Relaxed structures: Pnma LaYO3(110) on P63/mmc LiNbO2(0001)

1 cell of LaYO3(110) on 8 of LiNbO2(0001), with [001] along [11-20]; the film is strained by −1.3% and −3.9% in the plane and +2.2% along its normal. The learned potential PET-MAD placed the film on the substrate, for up to three pairs of terminations. DFT then relaxed up to 6 Å on each side of the interface, with the rest of the substrate held and the rest of the film rigid, and the same atoms of each slab alone.

The interface (16 La, 32 Li, 32 Nb, 112 O and 16 Y atoms), relaxed in r2SCAN+rVV10:
208
Lattice="-5.7923 0 0 0 -10.0325 0 0 0 56" pbc="T T F"
Li -5.748 -10.01 7.28
Li -1.404 -7.502 7.28
Li -2.852 -4.994 7.28
Li -4.3 -2.486 7.28
O -1.418 -9.181 8.114
O -2.866 -6.673 8.114
O -4.314 -4.165 8.114
O -5.763 -1.656 8.114
O -4.363 -9.209 8.187
O -0.019 -6.701 8.187
O -1.467 -4.193 8.187
O -2.915 -1.685 8.187
Nb -2.906 -8.367 9.438
Nb -4.354 -5.859 9.438
Nb -0.01 -3.351 9.438
Nb -1.458 -0.843 9.438
Nb -5.779 -8.356 9.5
Nb -1.435 -5.847 9.5
Nb -2.883 -3.339 9.5
Nb -4.331 -0.831 9.5
O -4.328 -9.188 10.812
O -1.46 -9.203 10.776
O -5.776 -6.68 10.812
O -2.908 -6.695 10.776
O -4.356 -4.187 10.776
O -1.431 -4.172 10.812
O -2.88 -1.664 10.812
O -0.012 -1.679 10.776
Li -2.884 -10.027 12.044
Li -4.332 -7.519 12.044
Li -5.78 -5.011 12.044
Li -1.435 -2.503 12.044
Li -1.448 -7.53 12.051
Li -2.896 -5.022 12.051
Li -4.344 -2.514 12.051
Li 0 -0.006 12.051
O -2.896 -8.361 13.315
O 0 -8.361 13.315
O -4.344 -5.852 13.315
O -1.448 -5.852 13.315
O -2.896 -3.344 13.315
O 0 -3.344 13.315
O -4.344 -0.836 13.315
O -1.448 -0.836 13.315
Nb -4.344 -9.197 14.638
Nb -1.448 -9.197 14.638
Nb -2.896 -6.688 14.638
Nb 0 -6.688 14.638
Nb -4.344 -4.18 14.638
Nb -1.448 -4.18 14.638
Nb -2.896 -1.672 14.638
Nb 0 -1.672 14.638
O -2.896 -8.361 15.962
O 0 -8.361 15.962
O -4.344 -5.852 15.962
O -1.448 -5.852 15.962
O -2.896 -3.344 15.962
O 0 -3.344 15.962
O -4.344 -0.836 15.962
O -1.448 -0.836 15.962
Li -4.344 -7.524 17.23
Li -1.448 -7.524 17.23
Li -2.896 -5.016 17.23
Li 0 -5.016 17.23
Li -4.344 -2.508 17.23
Li -1.448 -2.508 17.23
Li -2.896 0 17.23
Li 0 0 17.23
O -4.344 -9.197 18.498
O -1.448 -9.197 18.498
O -2.896 -6.688 18.498
O 0 -6.688 18.498
O -4.344 -4.18 18.498
O -1.448 -4.18 18.498
O -2.896 -1.672 18.498
O 0 -1.672 18.498
Nb -2.896 -8.361 19.821
Nb 0 -8.361 19.821
Nb -4.344 -5.852 19.821
Nb -1.448 -5.852 19.821
Nb -2.896 -3.344 19.821
Nb 0 -3.344 19.821
Nb -4.344 -0.836 19.821
Nb -1.448 -0.836 19.821
O -4.344 -9.197 21.145
O -1.448 -9.197 21.145
O -2.896 -6.688 21.145
O 0 -6.688 21.145
O -4.344 -4.18 21.145
O -1.448 -4.18 21.145
O -2.896 -1.672 21.145
O 0 -1.672 21.145
Li -2.897 -10.028 22.421
Li -4.339 -7.532 22.406
Li -1.453 -7.529 22.411
Li -5.789 -5.008 22.41
Li -2.9 -5.013 22.408
Li -4.354 -2.508 22.419
Li -1.443 -2.499 22.418
Li -0.003 -0.004 22.423
O -2.896 -8.367 23.692
O -0.004 -8.374 23.686
O -1.452 -5.855 23.656
O -4.337 -5.839 23.67
O -5.787 -3.331 23.694
O -2.906 -3.34 23.678
O -4.359 -0.826 23.686
O -1.446 -0.832 23.697
Nb -4.354 -9.194 25.02
Nb -1.446 -9.204 25.03
Nb -5.784 -6.687 24.968
Nb -2.9 -6.68 24.991
Nb -4.335 -4.169 25.028
Nb -1.456 -4.178 24.985
Nb -5.792 -1.665 25.032
Nb -2.911 -1.673 24.997
O -4.355 -5.869 26.293
O -1.426 -5.844 26.271
O -2.868 -3.329 26.32
O -4.345 -0.832 26.278
O -2.891 -8.361 26.353
O -5.79 -8.32 26.363
O -0.033 -3.358 26.353
O -1.494 -0.851 26.366
Li -1.418 -7.4 27.263
Li -0.03 -5.021 27.301
Li -1.432 -2.497 27.288
Li -3.058 -0.219 27.433
La -4.16 -7.493 28.45
O -1.957 -7.251 28.956
O -5.343 -5.457 28.96
O -3.288 -9.808 29.173
Y -1.332 -9.186 29.901
Y -4.231 -3.916 29.944
O -5.271 -8.012 30.503
O -0.413 -0.931 30.715
La -1.054 -5.979 30.813
O -3.361 -5.446 31.19
O -3.175 -2.532 31.233
O -0.012 -3.883 31.314
La -4.092 -0.395 31.348
O -2.272 -8.438 31.691
Y -4.08 -7.277 32.347
Y -1.236 -2.292 32.27
O -0.115 -6.275 33.01
O -4.828 -9.13 33.311
La -4.188 -4.072 33.345
O -2.291 -0.775 33.568
O -5.264 -2.042 33.67
La -1.265 -8.755 33.884
O -1.952 -3.723 33.882
O -2.999 -6.675 34.186
Y -1.191 -5.566 34.855
Y -4.087 -0.55 34.854
O -5.157 -4.478 35.496
O -0.444 -7.438 35.816
La -1.103 -2.407 35.863
O -2.981 -9.08 36.069
O -0.088 -0.354 36.161
La -4 -7.026 36.37
O -3.339 -1.994 36.417
O -2.262 -4.955 36.736
Y -1.192 -8.883 37.378
Y -4.089 -3.867 37.377
O -0.123 -2.779 38.021
O -4.836 -5.74 38.338
La -4.176 -0.71 38.388
O -2.3 -7.378 38.59
O -5.19 -8.686 38.683
La -1.279 -5.327 38.892
O -1.94 -0.296 38.941
O -3.018 -3.255 39.259
Y -4.087 -7.184 39.903
Y -1.191 -2.168 39.905
O -5.157 -1.08 40.546
La -1.103 -9.041 40.913
O -0.444 -4.039 40.866
O -2.981 -5.681 41.118
O -0.088 -6.988 41.21
La -4 -3.627 41.419
O -3.339 -8.628 41.466
O -2.262 -1.557 41.785
Y -1.192 -5.485 42.427
Y -4.089 -0.468 42.426
O -0.123 -9.413 43.07
La -4.161 -7.314 43.408
O -4.854 -2.336 43.367
O -2.376 -3.982 43.595
O -5.179 -5.275 43.711
La -1.286 -1.972 43.918
O -1.93 -6.947 43.958
O -3.033 -9.817 44.303
Y -1.181 -8.812 44.907
Y -4.138 -3.738 45.008
O -5.157 -7.667 45.586
La -1.207 -5.648 45.926
O -0.304 -3.521 46.011
O -2.932 -2.142 46.028
O -0.398 -0.62 45.998
O -3.337 -5.169 46.502
La -3.919 -0.049 46.555
O -2.369 -8.103 46.786
Y -1.288 -2.076 47.314
Y -4.272 -6.897 47.389
O -0.469 -6.339 48.065
O -4.857 -8.82 48.399
O -2.179 -0.485 48.422
La -1.212 -8.497 48.771

The strained slab of Pnma LaYO3(110) alone (16 La, 48 O and 16 Y atoms), relaxed in r2SCAN+rVV10:
80
Lattice="-5.7923 0 0 0 -10.0325 0 0 0 33.6" pbc="T T F"
La -4.099 -7.515 6.766
O -1.918 -7.27 7.007
O -5.137 -5.497 7.001
O -3.383 -9.74 7.373
Y -1.389 -9.196 8.019
Y -4.231 -3.931 8.109
O -5.307 -7.984 8.691
La -1.04 -5.996 8.888
O -0.458 -0.895 8.91
O -3.345 -5.467 9.341
O -0.054 -3.898 9.42
O -3.222 -2.539 9.443
La -4.123 -0.386 9.524
O -2.299 -8.403 9.815
Y -1.261 -2.298 10.424
Y -4.093 -7.255 10.536
O -0.147 -6.255 11.143
O -4.839 -9.111 11.486
La -4.201 -4.055 11.504
O -2.308 -0.76 11.716
O -5.287 -2.038 11.829
La -1.282 -8.745 12.025
O -1.975 -3.711 12.056
O -3.016 -6.666 12.36
Y -1.203 -5.562 13.014
Y -4.099 -0.545 13.012
O -5.169 -4.473 13.655
O -0.456 -7.433 13.975
La -1.115 -2.402 14.022
O -2.993 -9.075 14.228
O -0.1 -0.35 14.319
La -4.012 -7.021 14.528
O -3.351 -1.989 14.576
O -2.274 -4.95 14.895
Y -1.204 -8.879 15.536
Y -4.101 -3.862 15.535
O -0.135 -2.774 16.18
O -4.848 -5.735 16.497
La -4.188 -0.705 16.547
O -2.312 -7.374 16.749
O -5.202 -8.682 16.842
La -1.291 -5.323 17.051
O -1.952 -0.291 17.1
O -3.03 -3.25 17.418
Y -4.099 -7.179 18.062
Y -1.203 -2.163 18.063
O -5.169 -1.075 18.704
O -0.456 -4.034 19.024
La -1.115 -9.036 19.071
O -2.993 -5.677 19.277
O -0.1 -6.984 19.369
O -3.351 -8.623 19.625
La -4.012 -3.622 19.578
O -2.274 -1.552 19.944
Y -1.204 -5.48 20.586
Y -4.101 -0.464 20.584
O -0.135 -9.408 21.229
O -4.865 -2.331 21.525
La -4.173 -7.309 21.567
O -2.388 -3.977 21.753
O -5.191 -5.27 21.869
O -1.942 -6.942 22.117
La -1.298 -1.968 22.077
O -3.045 -9.812 22.461
Y -1.193 -8.808 23.065
Y -4.15 -3.734 23.167
O -5.169 -7.662 23.745
La -1.219 -5.644 24.085
O -0.316 -3.517 24.169
O -2.944 -2.137 24.186
O -0.41 -0.615 24.156
O -3.349 -5.164 24.66
La -3.931 -0.044 24.713
O -2.381 -8.098 24.945
Y -4.284 -6.892 25.548
Y -1.3 -2.072 25.473
O -0.48 -6.335 26.223
O -4.869 -8.815 26.557
O -2.191 -0.481 26.581
La -1.224 -8.492 26.93
